Relaxed structures: I4/mmm WSi2(101) on P3121 Se(10-10)

3 cells of WSi2(101) on 2 of Se(10-10), with [13-1] along [1-21-3]; the film is strained by +4.7% and +2.3% in the plane and −1.5% along its normal. The learned potential PET-MAD placed the film on the substrate, for up to three pairs of terminations. DFT then relaxed up to 6 Å on each side of the interface, with the rest of the substrate held and the rest of the film rigid, and the same atoms of each slab alone.

The interface (36 Se, 24 Si and 12 W atoms), relaxed in r2SCAN+rVV10:
72
Lattice="4.312 5.0312 0 -4.312 5.0312 0 0 0 46.08" pbc="T T F"
Se -1.71 4.926 6.905
Se 2.602 4.926 6.905
Se 1.185 1.598 7.684
Se 1.185 6.629 7.684
Se -1.692 3.26 8.6
Se 2.619 3.26 8.6
Se -3.856 5.018 10.784
Se 0.456 5.018 10.784
Se -0.982 1.677 11.629
Se -0.982 6.708 11.629
Se 0.491 3.354 12.48
Se 0.491 8.385 12.48
Se -1.665 5.031 14.512
Se 2.647 5.031 14.512
Se 1.174 1.677 15.363
Se 1.174 6.708 15.363
Se -1.665 3.354 16.214
Se 2.647 3.354 16.214
Se -3.821 5.031 18.247
Se 0.491 5.031 18.247
Se -0.982 1.677 19.097
Se -0.982 6.708 19.097
Se 0.491 3.354 19.948
Se 0.491 8.385 19.948
Se -1.665 5.031 21.981
Se 2.647 5.031 21.981
Se 1.175 6.743 22.791
Se 1.174 1.655 22.853
Se 2.656 3.333 23.651
Se -1.664 3.387 23.698
Se 0.924 5.212 25.461
Se 0.115 7.4 26.443
Se 0.015 0.378 26.5
Se -1.879 2.487 27.227
Se -2.01 5.477 27.163
Se 1.333 3.645 27.318
Si -0.237 0.541 28.832
Si -0.215 7.344 28.872
Si -0.204 3.959 29.002
W -1.943 2.287 29.728
W 2.353 3.966 29.744
W -1.927 5.626 29.705
Si 0.569 2.258 30.635
Si 0.575 8.994 30.63
Si 0.581 5.642 30.652
Si -1.299 3.95 31.641
Si 3.018 5.622 31.619
Si -1.285 7.309 31.604
W 1.201 3.948 32.587
W -3.103 5.626 32.569
W 1.207 7.31 32.582
Si -0.619 2.273 33.577
Si -0.62 5.626 33.579
Si -0.62 8.981 33.577
Si 1.812 2.273 34.524
Si -2.499 3.95 34.524
Si 1.812 5.628 34.524
W -0.016 0.596 35.478
W -0.016 3.95 35.478
W -0.016 7.304 35.478
Si -1.845 2.274 36.488
Si 2.467 3.951 36.488
Si -1.845 5.628 36.488
Si 0.597 2.271 37.464
Si 0.597 5.625 37.464
Si 0.597 8.98 37.464
W -1.211 3.947 38.344
W 3.101 5.625 38.344
W -1.211 7.302 38.344
Si 1.339 3.946 39.188
Si -2.973 5.623 39.188
Si 1.339 7.3 39.188

The strained slab of I4/mmm WSi2(101) alone (24 Si and 12 W atoms), relaxed in r2SCAN+rVV10:
36
Lattice="4.312 5.0312 0 -4.312 5.0312 0 0 0 24" pbc="T T F"
Si -0.204 0.556 6.826
Si -0.204 3.91 6.826
Si -0.204 7.264 6.826
W 2.342 3.91 7.74
W -1.97 5.587 7.74
W 2.342 7.264 7.74
Si 0.547 2.233 8.585
Si 0.547 5.587 8.585
Si 0.547 8.941 8.585
Si -1.31 3.91 9.556
Si 3.002 5.587 9.556
Si -1.31 7.264 9.556
W 1.168 3.91 10.578
W -3.144 5.587 10.578
W 1.168 7.264 10.578
Si -0.648 2.233 11.518
Si -0.648 5.587 11.518
Si -0.648 8.941 11.518
Si 1.797 2.233 12.482
Si -2.515 3.911 12.482
Si 1.797 5.588 12.482
W -0.032 0.556 13.436
W -0.032 3.91 13.436
W -0.032 7.264 13.436
Si -1.861 2.234 14.446
Si 2.451 3.911 14.446
Si -1.861 5.588 14.446
Si 0.581 2.231 15.422
Si 0.581 5.586 15.422
Si 0.581 8.94 15.422
W -1.227 3.907 16.302
W 3.085 5.585 16.302
W -1.227 7.262 16.302
Si 1.323 3.906 17.146
Si -2.989 5.583 17.146
Si 1.323 7.26 17.146
